Relaxed structures from a DFT study of an O vacancy near the interface of amorphous SiO2 on amorphous InGaZnO4

They can include metastable forms and reference structures, such as a clean host or a free molecule. Learned potentials proposed many of the starting structures, and made any amorphous part.

A periodic cell (Ga20In20O149Si35Zn20, charge +1, net moment 1 μB), relaxed in HSE06:
244
Lattice="11 0 0 0 11 0 0 0 26.3236" pbc="T T T"
O 6.881 4.526 0.034
O 7.584 9.941 0.149
Si 9.273 10.032 0.062
O 9.723 0.521 0.252
O 6.688 1.872 0.374
Zn 8.828 2.117 0.54
O 4.619 3.756 0.486
O 1.517 7.492 0.53
Zn 0.406 5.796 0.603
Ga 6.25 0.137 0.706
O 2.154 2.489 0.719
O 2.164 10.46 0.813
In 5.372 5.781 0.906
O 9.503 6.074 0.942
O 6.619 7.439 1.092
O 9.952 9.059 1.188
In 8.581 7.594 1.876
Ga 0.897 8.694 1.946
Zn 2.962 3.872 1.988
O 9.046 3.19 2.123
In 1.907 0.992 2.208
O 1.022 4.72 2.184
O 6.02 10.762 2.462
O 4.296 5.379 2.657
Ga 10.668 3.583 2.849
Zn 4.596 9.371 2.764
O 2.688 8.449 2.853
O 10.929 7.457 3.084
O 0.732 10.24 3.114
O 5.973 2.826 3.17
O 0.415 1.98 3.287
O 3.099 2.52 3.435
Zn 7.84 2.484 3.425
O 3.495 10.923 3.363
O 8.133 8.546 3.65
Zn 3.638 6.97 3.75
Ga 5.538 4.496 3.791
O 6.999 5.603 3.906
Zn 0.767 5.886 3.919
Zn 7.391 10.3 3.851
In 5.018 1.196 4.016
O 8.532 0.845 4.225
Ga 2.214 9.844 4.171
O 5.113 8.188 4.274
O 10.327 4.498 4.48
In 10.615 0.616 4.648
In 9.923 8.161 4.772
O 2.393 6.12 4.934
Zn 6.817 7.387 4.857
Ga 2.538 2.196 5.175
O 6.139 10.877 5.257
O 1.714 0.553 5.392
O 4.742 4.575 5.449
In 8.392 4.94 5.369
O 7.273 3.171 5.58
O 2.621 9.01 5.719
O 10.544 9.832 5.702
O 8.571 6.949 5.818
O 4.235 1.875 5.896
Zn 5.031 9.309 5.981
O 0.172 7.013 6.095
In 7.917 1.269 6.35
O 10.09 1.86 6.301
O 1.847 3.556 6.252
Zn 10.853 3.652 6.331
Ga 3.132 4.974 6.288
Ga 1.872 7.528 6.523
Ga 5.635 3.536 6.739
O 6.224 7.962 6.956
O 9.437 4.794 7.277
In 1.988 10.489 7.256
O 2.978 6.38 7.447
O 8.18 10.525 7.426
Ga 10.005 6.63 7.506
Ga 4.486 0.983 7.638
O 6.112 1.848 7.597
Zn 10.04 9.828 7.579
O 4.237 10.161 7.57
O 6.579 4.923 7.671
O 3.976 3.89 7.89
Ga 7.521 8.87 7.872
O 2.726 1.266 8.167
O 9.207 8.134 8.245
O 1.574 8.628 8.184
Zn 10.342 1.661 8.339
O 8.468 2.247 8.439
Zn 5.71 6.643 8.388
Ga 2.374 3.022 8.454
O 0.297 10.984 8.45
Ga 7.963 4.052 8.591
O 0.544 3.261 8.739
O 0.36 6.174 8.781
Ga 6.783 1.518 9.393
In 2.294 6.981 9.399
O 4.355 7.657 9.493
O 6.847 9.167 9.576
O 5.013 0.739 9.68
Ga 10.788 4.693 9.661
In 4.747 9.64 9.709
Zn 4.806 4.096 9.807
O 6.607 3.337 9.92
O 8.954 4.892 9.928
Zn 0.917 9.664 9.99
O 3.102 3.03 10.246
O 6.339 6.195 10.419
O 3.518 5.573 10.563
O 7.66 0.768 10.822
In 8.35 9.753 10.85
O 2.859 10.146 10.759
O 10.315 10.371 10.888
In 3.171 1.141 11.017
O 1.401 8.016 11.095
Ga 7.966 5.876 11.21
O 0.547 4.994 11.323
Ga 4.809 6.76 11.293
O 9.791 2.511 11.46
Zn 2.378 4.306 11.518
O 9.033 7.291 11.678
In 7.761 2.703 11.779
Ga 10.613 0.908 11.889
O 1.309 1.597 12.019
O 4.777 8.514 12.042
O 5.758 2.54 12.362
In 0.149 6.943 12.357
Zn 10.584 3.863 12.614
O 7.639 4.666 12.566
In 2.722 8.938 12.718
O 7.596 9.529 12.764
O 3.648 1.178 13.086
O 4.614 5.74 13.055
O 2.229 6.884 13.38
O 9.972 0.066 13.477
Si 5.163 1.577 13.549
O 2.503 4.197 13.455
Zn 8.55 7.969 13.501
Ga 5.801 9.225 13.492
O 5.968 0.165 13.667
Zn 7.946 0.245 13.702
O 10.272 5.527 13.654
O 10.43 8.41 13.77
O 1.41 10.132 13.79
In 6.013 4.263 13.886
Si 3.168 5.652 13.869
In 1.943 2.101 14.003
O 8.263 2.133 14.008
O 10.895 2.733 14.162
Si 10.882 9.9 14.212
O 6.749 7.83 14.408
O 4.155 9.216 14.501
O 5.178 2.578 14.79
Si 9.496 2.589 14.972
Si 9.794 5.481 15.188
O 9.118 4.063 15.546
O 6.391 5.377 15.508
O 3.479 5.675 15.46
O 8.721 6.673 15.465
Si 7.076 6.786 15.62
O 10.446 10.1 15.793
O 2.07 1.99 15.988
O 0.099 5.679 16.12
Si 4.133 9.694 16.054
O 9.743 1.625 16.244
O 5.441 10.616 16.283
O 2.802 10.498 16.452
O 7.957 10.799 16.541
Si 9.55 0.093 16.698
O 4.454 3.753 17.039
Si 3.697 5.151 16.969
O 6.728 7.456 17.05
Si 2.516 0.959 17.101
O 4.281 8.478 17.095
Si 6.552 0.205 17.269
O 6.364 1.807 17.445
O 2.202 4.998 17.617
Si 0.705 5.564 17.577
O 3.834 1.398 17.939
Si 4.979 2.524 17.906
O 4.552 6.127 17.934
Si 5.332 7.528 17.861
O 0.641 7.039 18.244
O 1.392 0.807 18.259
O 9.925 10.967 18.267
O 10.76 4.582 18.508
O 6.461 10.553 18.747
Si 0.079 0.685 19.13
O 5.758 8.086 19.331
O 5.22 3.064 19.425
O 10.547 2.164 19.593
O 2.652 8.1 19.646
Si 1.213 7.39 19.691
Si 10.467 3.715 19.793
Si 5.884 9.607 19.907
O 4.365 9.962 20.381
O 2.855 3.617 20.538
O 1.409 5.961 20.463
O 0.206 8.312 20.535
O 0.328 10.936 20.518
Si 4.505 3.707 20.688
O 9.266 4.2 20.729
O 4.805 5.293 20.831
Si 3.363 8.828 20.919
Si 1.719 4.566 21.131
O 6.767 9.772 21.235
Si 0.626 9.632 21.397
O 4.059 7.671 21.815
O 2.194 9.537 21.773
O 4.945 2.946 22.03
Si 4.902 6.327 22.069
Si 8.851 3.939 22.301
O 6.449 6.692 22.291
O 7.552 3.007 22.406
O 1.808 4.755 22.701
O 8.797 7.97 22.793
O 10.81 9.673 22.758
Si 6.779 10.325 22.77
O 6.12 0.803 22.891
Si 6.139 2.401 22.973
O 10.208 3.374 22.968
O 8.562 5.358 23.044
O 8.356 10.553 23.102
Si 7.772 6.798 23.183
O 4.282 5.529 23.356
Si 9.389 9.362 23.415
O 6.115 9.269 23.768
Si 2.838 5.055 23.936
O 5.855 2.923 24.474
Si 10.547 3.407 24.58
O 2.289 6.345 24.742
O 0.695 2.308 24.838
O 2.891 3.667 24.753
O 7.458 6.842 24.772
O 9.614 9.252 24.997
O 2.965 0.913 25.083
O 2.793 9.077 25.068
O 10.876 4.888 25.174
O 9.08 3.16 25.252
Si 2.209 2.333 25.434
In 8.668 5.255 25.627
In 6.139 8.44 25.616
Si 2.71 7.58 25.721
Si 3.151 10.473 25.866
Si 5.949 3.207 26.07
O 4.262 7.26 26.171
O 4.767 10.293 26.266

A periodic cell (Ga20In20O149Si35Zn20), relaxed in HSE06:
244
Lattice="11 0 0 0 11 0 0 0 26.3236" pbc="T T T"
O 6.86 4.52 0.024
Si 9.269 10.024 0.07
O 7.577 9.921 0.151
O 9.707 0.509 0.317
O 6.676 1.861 0.395
O 4.61 3.735 0.501
O 1.509 7.477 0.514
Zn 8.811 2.11 0.575
Zn 0.38 5.79 0.596
Ga 6.245 0.12 0.702
O 2.159 2.479 0.723
O 2.134 10.437 0.808
In 5.339 5.772 0.87
O 9.469 6.067 0.939
O 6.554 7.455 1.103
O 9.943 9.036 1.19
In 8.528 7.593 1.839
Ga 0.904 8.689 1.921
Zn 2.967 3.856 1.974
In 1.9 0.983 2.198
O 9.036 3.189 2.158
O 1.017 4.712 2.182
O 6.023 10.752 2.464
O 4.295 5.377 2.652
Zn 4.605 9.355 2.746
O 2.709 8.441 2.839
Ga 10.668 3.577 2.855
O 10.97 7.452 3.084
O 0.736 10.227 3.114
O 5.971 2.817 3.183
O 0.416 1.972 3.29
O 3.098 2.515 3.439
O 3.495 10.916 3.351
Zn 7.836 2.481 3.454
O 8.134 8.536 3.634
Zn 3.648 6.964 3.747
Ga 5.535 4.494 3.781
Zn 7.395 10.292 3.848
O 6.998 5.596 3.912
Zn 0.789 5.876 3.903
In 5.015 1.183 4.015
O 8.535 0.833 4.236
Ga 2.223 9.825 4.156
O 5.119 8.186 4.285
O 10.34 4.495 4.49
In 10.62 0.605 4.649
In 9.933 8.148 4.745
O 2.404 6.115 4.938
Zn 6.825 7.385 4.851
Ga 2.538 2.188 5.176
O 6.147 10.872 5.26
O 1.714 0.546 5.395
O 4.746 4.564 5.447
In 8.4 4.938 5.364
O 7.286 3.165 5.584
O 2.62 9.005 5.714
O 10.521 9.822 5.696
O 8.576 6.949 5.807
O 4.234 1.861 5.897
Zn 5.044 9.306 5.988
O 0.175 7.013 6.093
O 10.097 1.852 6.305
O 1.852 3.549 6.26
Zn 10.855 3.647 6.334
Ga 3.14 4.969 6.292
In 7.922 1.26 6.355
Ga 1.876 7.521 6.521
Ga 5.644 3.534 6.738
O 6.233 7.965 6.976
O 9.439 4.793 7.275
In 1.995 10.484 7.256
O 2.984 6.377 7.449
Ga 10.01 6.628 7.502
O 8.181 10.528 7.451
Ga 4.488 0.98 7.644
O 6.115 1.847 7.596
Zn 10.043 9.818 7.576
O 4.239 10.158 7.575
O 6.582 4.924 7.67
O 3.982 3.886 7.89
Ga 7.526 8.871 7.898
O 2.726 1.264 8.172
O 9.211 8.126 8.247
O 1.576 8.624 8.18
Zn 10.344 1.654 8.345
O 8.472 2.251 8.441
Ga 2.374 3.022 8.45
Zn 5.711 6.644 8.397
O 0.3 10.976 8.449
Ga 7.965 4.055 8.595
O 0.543 3.26 8.743
O 0.367 6.168 8.775
Ga 6.788 1.522 9.394
In 2.293 6.986 9.403
O 4.354 7.662 9.497
O 6.856 9.166 9.604
O 5.015 0.741 9.679
Ga 10.789 4.695 9.665
In 4.754 9.642 9.728
Zn 4.807 4.095 9.814
O 6.61 3.341 9.918
O 8.954 4.91 9.923
Zn 0.914 9.673 10.001
O 3.099 3.035 10.244
O 6.337 6.197 10.423
O 3.517 5.575 10.563
O 7.658 0.772 10.822
O 2.858 10.152 10.762
In 8.35 9.762 10.892
O 10.314 10.392 10.892
In 3.163 1.148 11.021
O 1.397 8.024 11.096
Ga 7.966 5.882 11.215
O 0.543 5.005 11.326
Ga 4.808 6.762 11.302
O 9.788 2.529 11.46
Zn 2.373 4.311 11.521
O 9.025 7.299 11.695
In 7.758 2.692 11.798
Ga 10.608 0.927 11.904
O 1.306 1.612 12.021
O 4.783 8.525 12.039
O 5.746 2.547 12.35
In 0.154 6.957 12.375
Zn 10.569 3.889 12.624
O 7.642 4.666 12.565
In 2.726 8.951 12.733
O 7.608 9.536 12.808
O 3.641 1.183 13.083
O 4.615 5.746 13.053
O 2.238 6.894 13.379
O 9.966 0.079 13.483
Si 5.157 1.585 13.542
O 2.502 4.206 13.452
Zn 8.551 7.959 13.537
Ga 5.8 9.233 13.502
O 5.966 0.177 13.659
O 10.293 5.548 13.678
Zn 7.944 0.242 13.791
O 10.434 8.428 13.774
O 1.405 10.152 13.785
In 6.015 4.269 13.894
Si 3.171 5.657 13.878
In 1.938 2.111 14.014
O 8.257 2.145 14.01
O 10.887 2.744 14.151
Si 10.881 9.918 14.223
O 6.719 7.827 14.414
O 4.146 9.24 14.491
O 5.172 2.587 14.779
Si 9.493 2.61 14.975
Si 9.802 5.504 15.216
O 8.709 6.697 15.443
O 9.107 4.085 15.529
O 6.399 5.372 15.512
O 3.49 5.67 15.46
Si 7.063 6.79 15.63
O 10.445 10.119 15.799
O 2.064 1.996 15.99
Si 4.127 9.71 16.054
O 9.749 1.642 16.233
O 0.073 5.707 16.171
O 5.447 10.616 16.275
O 2.8 10.515 16.443
O 7.957 10.829 16.504
Si 9.554 0.118 16.712
O 4.458 3.759 17.047
Si 3.671 5.143 16.983
Si 2.498 0.967 17.116
O 6.713 7.451 17.058
O 4.277 8.479 17.07
Si 6.555 0.218 17.262
O 6.349 1.813 17.438
O 2.178 4.964 17.593
Si 0.675 5.543 17.644
O 3.825 1.403 17.941
Si 4.97 2.532 17.93
O 4.521 6.139 17.936
Si 5.31 7.533 17.865
O 9.903 0.001 18.276
O 1.367 0.799 18.252
O 0.696 7.031 18.284
O 10.74 4.587 18.558
O 6.49 10.554 18.734
Si 0.056 0.737 19.155
O 5.743 8.111 19.323
O 5.224 3.057 19.442
O 10.554 2.195 19.613
O 2.673 8.232 19.603
Si 1.303 7.381 19.723
Si 5.903 9.626 19.907
Si 10.655 3.761 19.959
O 4.405 10.021 20.404
O 1.667 6.027 20.506
O 0.312 10.916 20.506
O 2.874 3.632 20.556
O 0.26 8.277 20.573
Si 4.488 3.725 20.694
O 9.279 4.188 20.755
O 4.879 5.299 20.808
Si 3.381 8.886 20.909
Si 1.594 4.505 21.059
O 6.803 9.767 21.229
Si 0.644 9.627 21.391
O 4.081 7.706 21.775
O 2.216 9.583 21.784
O 4.941 2.962 22.04
Si 4.882 6.336 22.04
Si 8.851 3.94 22.29
O 6.425 6.707 22.334
O 7.542 3.019 22.438
O 1.733 4.689 22.673
O 8.792 7.966 22.819
O 10.817 9.668 22.756
Si 6.785 10.333 22.762
O 6.123 0.806 22.87
Si 6.13 2.407 22.966
O 10.166 3.342 23.015
O 8.544 5.348 23.097
O 8.359 10.551 23.118
Si 7.761 6.794 23.2
O 4.217 5.539 23.305
Si 9.4 9.362 23.414
O 6.097 9.296 23.767
Si 2.764 5.041 23.86
O 5.832 2.888 24.487
Si 10.529 3.386 24.601
O 2.24 6.34 24.697
O 2.865 3.682 24.754
O 7.448 6.859 24.796
O 0.678 2.29 24.872
O 9.634 9.273 25.002
O 2.958 0.908 25.096
O 2.776 9.071 25.058
O 10.857 4.871 25.197
O 9.074 3.142 25.306
Si 2.204 2.341 25.429
In 8.655 5.24 25.602
In 6.108 8.431 25.59
Si 2.682 7.557 25.677
Si 3.131 10.461 25.863
Si 5.936 3.19 26.07
O 4.237 7.236 26.125
O 4.744 10.277 26.287

A periodic cell (Ga40In40O299Si70Zn40, charge +2), relaxed in HSE06:
489
Lattice="11 11 0 -11 11 0 0 0 26.3236" pbc="T T T"
O -4.184 4.515 0.047
Si 9.189 10.04 0.049
O 4.654 10.27 0.005
O -4.242 15.507 0.019
O 7.498 9.915 0.13
Si -1.72 10.079 0.075
O -3.413 9.907 0.168
O 9.585 11.545 0.265
O -1.325 11.566 0.356
O -4.38 12.851 0.374
O 6.625 12.857 0.368
O -6.501 14.686 0.495
O 4.57 14.745 0.528
O 1.518 18.434 0.507
O 1.552 7.512 0.579
Zn -2.236 13.16 0.577
Ga -4.764 11.107 0.717
Ga 6.18 11.113 0.701
Zn 8.729 13.122 0.681
O 2.158 13.47 0.738
Zn 0.321 16.814 0.663
O 1.972 2.366 0.773
O -8.893 10.332 0.849
O 2.034 10.397 0.828
In -5.706 5.768 0.913
In 5.27 5.759 0.872
O -1.511 6.134 0.921
O -1.595 17.055 1.046
O -4.443 7.427 1.054
O 6.487 7.452 1.089
O -1.035 9.073 1.174
O -1.132 20.059 1.161
Zn 0.342 6.153 1.352
In -2.52 7.708 1.768
In -2.537 18.639 1.836
Ga 1.051 8.848 1.894
Ga 0.983 19.676 1.927
Zn 2.947 3.784 1.982
Zn 2.914 14.878 2.02
O -1.979 3.219 2.217
In 1.897 12.015 2.232
O -2.002 14.203 2.178
O 0.991 15.702 2.201
O 1.043 4.659 2.349
In -9.126 11.909 2.268
O -4.97 10.732 2.474
O 6.032 10.763 2.472
O 4.278 5.361 2.66
O 4.282 16.37 2.685
Zn -6.384 9.339 2.773
Zn 4.637 9.367 2.78
Ga -0.335 3.527 2.95
O -8.262 8.415 2.857
O 2.767 8.488 2.86
Ga -0.366 14.574 2.877
O 0.093 7.407 3.026
O 0.011 18.456 3.07
O 0.743 21.19 3.142
O 0.758 10.247 3.158
O -5.046 13.803 3.18
O 5.97 13.815 3.18
O 3.5 10.954 3.336
O 0.384 12.967 3.299
O 0.39 1.919 3.352
O -7.503 10.883 3.375
O -7.919 13.465 3.446
Zn -3.179 13.469 3.487
O 3.074 13.539 3.473
Zn 7.831 13.492 3.545
O -2.839 8.536 3.617
O 8.13 8.539 3.654
Zn 3.667 6.972 3.752
Ga -5.468 15.484 3.786
Ga 5.528 15.482 3.805
Zn 3.659 17.953 3.8
O -4.009 5.58 3.948
Zn -3.605 10.285 3.879
Zn 7.395 10.292 3.873
O -4.014 16.59 3.931
Zn 0.78 16.868 3.933
In -5.99 12.17 4.031
In 5.026 12.191 4.036
Zn 0.771 5.822 4.176
Ga -8.771 9.794 4.195
Ga 2.258 9.874 4.206
O -5.854 8.165 4.289
O 5.14 8.184 4.3
O -2.466 11.82 4.258
O 8.538 11.821 4.27
O -0.666 15.485 4.512
O -0.682 4.459 4.563
In -0.389 0.567 4.716
In -1.027 8.13 4.676
In -0.383 11.6 4.673
In -1.056 19.125 4.729
Zn -4.153 7.372 4.875
Zn 6.83 7.375 4.886
O 2.476 6.125 4.986
O 2.406 17.085 4.953
Ga -8.468 13.168 5.197
Ga 2.548 13.188 5.213
O -4.868 10.849 5.269
O 6.136 10.865 5.275
In -2.631 4.923 5.423
O -9.277 11.513 5.42
O 1.733 11.536 5.412
In -2.608 15.926 5.372
O -6.247 15.525 5.454
O 4.743 15.545 5.466
O -3.709 14.139 5.581
O 7.283 14.128 5.587
O -8.348 8.965 5.734
O 2.672 9.006 5.73
O -0.448 9.781 5.667
O -0.447 20.77 5.721
O -2.367 6.947 5.78
O -2.412 17.937 5.81
O -6.771 12.841 5.911
O 4.245 12.858 5.923
O 0.225 6.975 6.04
Zn -5.96 9.281 6.002
Zn 5.046 9.293 6.013
O 0.178 17.978 6.082
O 1.851 3.547 6.257
Ga 3.173 4.945 6.334
O -0.896 12.834 6.325
O 1.853 14.535 6.303
Ga 3.142 15.956 6.314
O -0.91 1.814 6.357
Zn -0.15 3.601 6.426
In -3.069 12.25 6.379
In 7.918 12.232 6.395
Zn -0.149 14.635 6.361
Ga 1.928 7.511 6.526
Ga 1.869 18.497 6.538
Ga -5.345 14.505 6.742
Ga 5.628 14.506 6.758
O -4.748 7.931 6.961
O 6.236 7.947 6.991
O -1.564 4.786 7.298
In -8.998 10.455 7.281
In 2.018 10.468 7.282
O -1.573 15.772 7.283
O -2.797 10.494 7.421
O 3.022 6.366 7.477
Ga -0.97 6.62 7.466
Zn -0.937 9.79 7.548
O 8.198 10.491 7.456
O 2.994 17.365 7.463
Ga -0.994 17.605 7.496
O -6.759 10.138 7.588
O 4.248 10.146 7.605
O -4.883 12.823 7.604
O 6.12 12.829 7.622
Zn -0.944 20.77 7.598
O -4.4 4.903 7.651
Ga -6.513 11.961 7.655
Ga 4.493 11.967 7.681
O -4.421 15.9 7.669
Ga -3.457 8.846 7.884
Ga 7.53 8.845 7.922
O -7.022 14.861 7.898
O 3.989 14.874 7.908
O -1.768 8.105 8.228
O 1.568 8.595 8.155
O -8.276 12.245 8.186
O 2.729 12.256 8.191
O 1.558 19.595 8.177
O -1.79 19.091 8.266
Zn -0.671 1.607 8.396
Zn -5.296 6.626 8.397
Zn 5.693 6.625 8.4
O 0.305 10.953 8.437
Zn -0.656 12.63 8.365
Ga 2.37 3.001 8.464
O -10.698 10.945 8.473
O -2.533 13.226 8.453
O 8.467 13.229 8.473
Ga 2.367 14.015 8.457
Ga -3.049 4.032 8.62
Ga -3.039 15.037 8.602
O 0.531 3.244 8.73
O 0.377 6.144 8.744
O 0.533 14.237 8.752
O 0.369 17.138 8.761
In 2.293 6.971 9.405
Ga -4.221 12.506 9.412
Ga 6.78 12.511 9.429
In 2.283 17.967 9.41
O -6.65 7.645 9.498
O 4.347 7.654 9.511
Ga -0.224 4.688 9.65
O -4.143 9.147 9.581
O 6.857 9.16 9.623
In -6.246 9.623 9.733
O -5.989 11.722 9.687
O 5.01 11.731 9.704
Ga -0.222 15.676 9.666
In 4.759 9.628 9.759
Zn -6.196 15.087 9.824
Zn 4.798 15.087 9.836
O -2.052 4.885 9.936
O -4.397 14.325 9.924
O 6.601 14.333 9.936
O -2.056 15.898 9.928
Zn 0.9 9.654 9.99
Zn 0.9 20.658 10.018
O -7.908 14.02 10.251
O 3.091 14.029 10.251
O -4.686 6.163 10.421
O -4.679 17.178 10.418
O 3.511 5.559 10.566
O 3.502 16.565 10.575
O -8.151 10.131 10.755
O 2.839 10.139 10.754
O -3.352 11.755 10.844
In -2.657 9.74 10.876
In 8.343 9.75 10.922
O -0.701 10.384 10.853
O 10.303 10.384 10.908
O 7.647 11.762 10.857
In -7.852 12.127 11.013
In 3.141 12.137 11.014
O 1.381 8.007 11.071
O 1.38 19.006 11.092
Ga -3.057 5.851 11.214
Ga -3.049 16.873 11.213
O 0.528 4.989 11.316
Ga -6.208 6.747 11.304
Ga 4.799 6.755 11.302
O 0.539 15.992 11.321
O -1.22 13.524 11.432
O -1.227 2.517 11.481
Zn 2.362 4.3 11.517
Zn 2.364 15.297 11.53
O -1.995 7.268 11.672
O -1.995 18.297 11.686
In -3.247 13.697 11.797
In 7.749 13.68 11.832
Ga -0.402 0.917 11.915
Ga -0.404 11.92 11.865
O 1.293 1.614 12.015
O -6.235 8.506 12.041
O 4.771 8.529 12.03
O 1.29 12.608 12.011
In 0.133 6.928 12.336
O -5.262 13.53 12.357
O 5.735 13.548 12.37
In 0.135 17.931 12.366
Zn -0.436 3.873 12.627
O -3.376 4.657 12.584
Zn -0.415 14.848 12.614
O -3.387 15.664 12.566
In -8.291 8.926 12.72
In 2.706 8.948 12.711
O -3.426 9.501 12.78
O 7.603 9.541 12.841
O 4.596 5.745 13.054
O -7.374 12.162 13.074
O 3.624 12.167 13.076
O 4.586 16.741 13.072
O 2.216 6.895 13.361
O -1.064 11.055 13.419
O 2.206 17.882 13.38
O 2.485 4.209 13.451
Zn -2.481 7.929 13.506
Ga -5.227 9.213 13.507
Ga 5.782 9.239 13.495
O 9.957 11.076 13.496
Si -5.86 12.562 13.54
O 2.477 15.196 13.462
Zn -2.469 18.938 13.528
Si 5.131 12.58 13.55
O -0.733 16.502 13.646
O -0.715 5.531 13.691
O -0.592 8.395 13.691
O -5.056 11.152 13.654
Zn -3.08 11.228 13.701
O 5.957 11.183 13.678
O -9.602 10.141 13.758
O 1.375 10.135 13.757
Zn 7.933 11.24 13.841
O -0.58 19.412 13.757
Si 3.149 5.664 13.867
In -5.018 15.244 13.877
In 5.972 15.263 13.894
Si 3.137 16.65 13.89
In 1.944 2.114 13.996
O -2.761 13.119 13.988
In 1.927 13.094 14.013
Si -0.158 9.883 14.145
O 8.262 13.148 14.068
O -0.129 13.695 14.146
O -0.108 2.741 14.168
Si -0.121 20.898 14.195
O 6.661 7.774 14.347
O -4.299 7.8 14.408
O -6.886 9.22 14.498
O 4.116 9.291 14.472
O -5.865 13.564 14.779
O 5.119 13.583 14.787
Si -1.487 2.607 15.007
Si -1.524 13.554 14.965
Si -1.208 5.509 15.221
Si -1.233 16.457 15.178
O -2.337 17.649 15.369
O -4.591 5.336 15.518
O 3.44 5.696 15.459
O -2.308 6.687 15.463
O -1.899 15.032 15.53
O -4.655 16.341 15.51
O 3.444 16.677 15.477
O -1.844 4.077 15.609
Si -3.96 6.769 15.629
Si -3.978 17.756 15.569
O -0.642 10.017 15.702
O -0.529 21.096 15.781
Si 4.094 9.742 16.038
O -8.928 13.032 15.978
O 2.079 13.04 15.992
Si -6.916 9.708 16.053
O 0.03 16.713 16.132
O 0.063 5.753 16.191
O -1.284 12.539 16.194
O -1.207 1.642 16.281
O -5.608 10.626 16.267
O 5.44 10.605 16.296
O 7.969 10.861 16.395
O -8.237 10.532 16.454
O 2.791 10.564 16.479
O -3.101 10.765 16.52
Si -1.495 11.005 16.648
Si 9.568 11.091 16.665
Si 3.677 5.184 16.972
O 6.708 7.469 16.979
O 4.235 8.469 17.004
O -6.585 14.777 17.029
Si 3.596 16.152 17.002
O -4.343 7.424 17.052
O -6.77 8.493 17.09
Si -8.501 12.001 17.097
Si 2.49 12.028 17.14
O 4.426 14.793 17.068
Si 6.583 11.259 17.194
Si -4.492 11.208 17.255
O 6.355 12.853 17.343
O -4.671 12.811 17.397
O 2.185 5.053 17.64
Si 0.691 5.599 17.635
O 2.096 15.959 17.598
Si 0.588 16.535 17.618
Si 5.318 7.576 17.791
O 4.54 6.172 17.919
Si -5.741 7.528 17.866
Si -6.033 13.552 17.892
Si 4.992 13.562 17.903
O -7.196 12.436 17.954
O 3.826 12.455 17.968
O 4.441 17.15 17.963
O -1.032 10.759 18.165
O 9.899 10.905 18.24
O -9.668 11.884 18.225
O 1.327 11.904 18.26
O 0.613 18.024 18.262
O 0.539 6.992 18.412
O -0.243 4.528 18.527
O -0.403 15.601 18.498
O -4.605 10.573 18.739
O 6.656 10.652 18.691
Si -0.071 11.74 19.021
Si 0.05 0.628 19.104
O 5.786 8.23 19.201
O -0.918 13.105 19.174
O -5.28 8.1 19.318
O -5.728 14.108 19.383
O 5.398 14.08 19.4
O 2.563 8.335 19.463
O -0.606 2.088 19.58
Si -0.863 3.606 19.594
Si -0.668 14.587 19.724
Si 1.182 18.345 19.72
O 2.62 19.084 19.657
Si 1.213 7.506 19.77
Si 5.896 9.75 19.784
Si -5.163 9.619 19.903
O 4.354 10.243 20.004
O 3.097 14.945 20.32
O -6.676 9.945 20.407
O -10.63 10.927 20.493
O 0.185 11.12 20.485
O 1.359 16.977 20.536
O 0.169 19.32 20.518
O 3.109 4.087 20.648
O 5.322 5.482 20.601
O 0.202 8.475 20.556
Si 3.362 9.141 20.628
Si 4.662 14.805 20.624
Si -6.255 14.943 20.627
O -1.785 4.177 20.727
O 1.572 6.214 20.68
O 0.631 14.481 20.671
O -1.901 15.073 20.674
Si -7.653 8.777 20.931
O 5.221 16.306 20.874
Si 1.781 15.517 21.04
O -4.26 9.776 21.224
O 6.631 9.85 21.208
Si 0.623 9.841 21.338
O 4.297 8.065 21.39
Si 0.617 20.607 21.39
Si 2.461 5.231 21.586
O 2.235 9.807 21.579
Si 4.931 6.62 21.702
O -6.895 7.621 21.79
O -8.827 9.464 21.811
O 4.844 13.958 21.995
O -5.864 14.174 21.986
Si -5.963 6.343 22.093
Si -2.235 3.921 22.306
Si -2.171 14.955 22.262
O -4.455 6.832 22.394
O 7.397 14.123 22.392
O 3.662 5.911 22.451
O 6.254 6.854 22.56
O -3.355 13.921 22.585
O 1.999 15.657 22.623
O 1.47 4.659 22.714
Si -4.241 10.365 22.744
Si 6.705 10.377 22.748
O -0.247 20.709 22.721
O -2.054 8.009 22.837
O -0.126 9.838 22.752
O -4.938 11.83 22.838
O -2.289 19.016 22.784
O 6.06 11.856 22.884
O -2.578 16.395 22.922
O -1.02 3.097 22.97
O 8.295 10.596 23.035
Si -4.842 13.432 22.978
Si 6.015 13.445 22.963
O -0.816 14.525 23.023
O -2.344 5.367 23.052
O -2.657 10.58 23.063
Si -3.093 6.849 23.213
Si -3.282 17.823 23.205
Si 9.327 9.408 23.374
Si -1.545 9.469 23.396
O 4.403 16.525 23.37
O -4.892 9.334 23.785
O 6.047 9.374 23.8
Si 2.929 16.003 23.874
Si 1.664 4.831 24.306
Si -0.553 3.128 24.525
O -5.266 13.883 24.481
O 5.774 13.936 24.485
Si -0.493 14.497 24.61
O 2.118 6.308 24.733
O 2.319 17.28 24.68
O 2.546 3.578 24.844
O -3.413 6.885 24.807
O 2.933 14.638 24.762
O -3.494 17.867 24.821
O 0.519 1.985 24.855
O 0.141 4.592 24.882
O 0.656 13.399 24.888
O -1.323 9.396 24.983
O -1.443 20.332 24.959
O -8.226 9.015 25.055
O 2.712 9.041 25.061
O 2.858 11.873 25.116
O -8.102 11.82 25.15
O -0.202 15.976 25.236
O -1.946 14.202 25.313
O -1.894 3.254 25.413
Si 2.179 13.348 25.442
Si 2.027 2.161 25.497
In -4.911 8.437 25.579
In 6.082 8.412 25.569
In -2.41 5.258 25.7
Si 2.645 7.525 25.677
In -2.404 16.255 25.701
Si 2.689 18.502 25.673
Si -7.889 10.374 25.905
Si 3.054 10.431 25.878
O 4.208 7.173 26.026
O -6.75 7.222 26.132
Si -5.159 14.166 26.067
Si 5.876 14.194 26.082
O -6.27 10.23 26.317
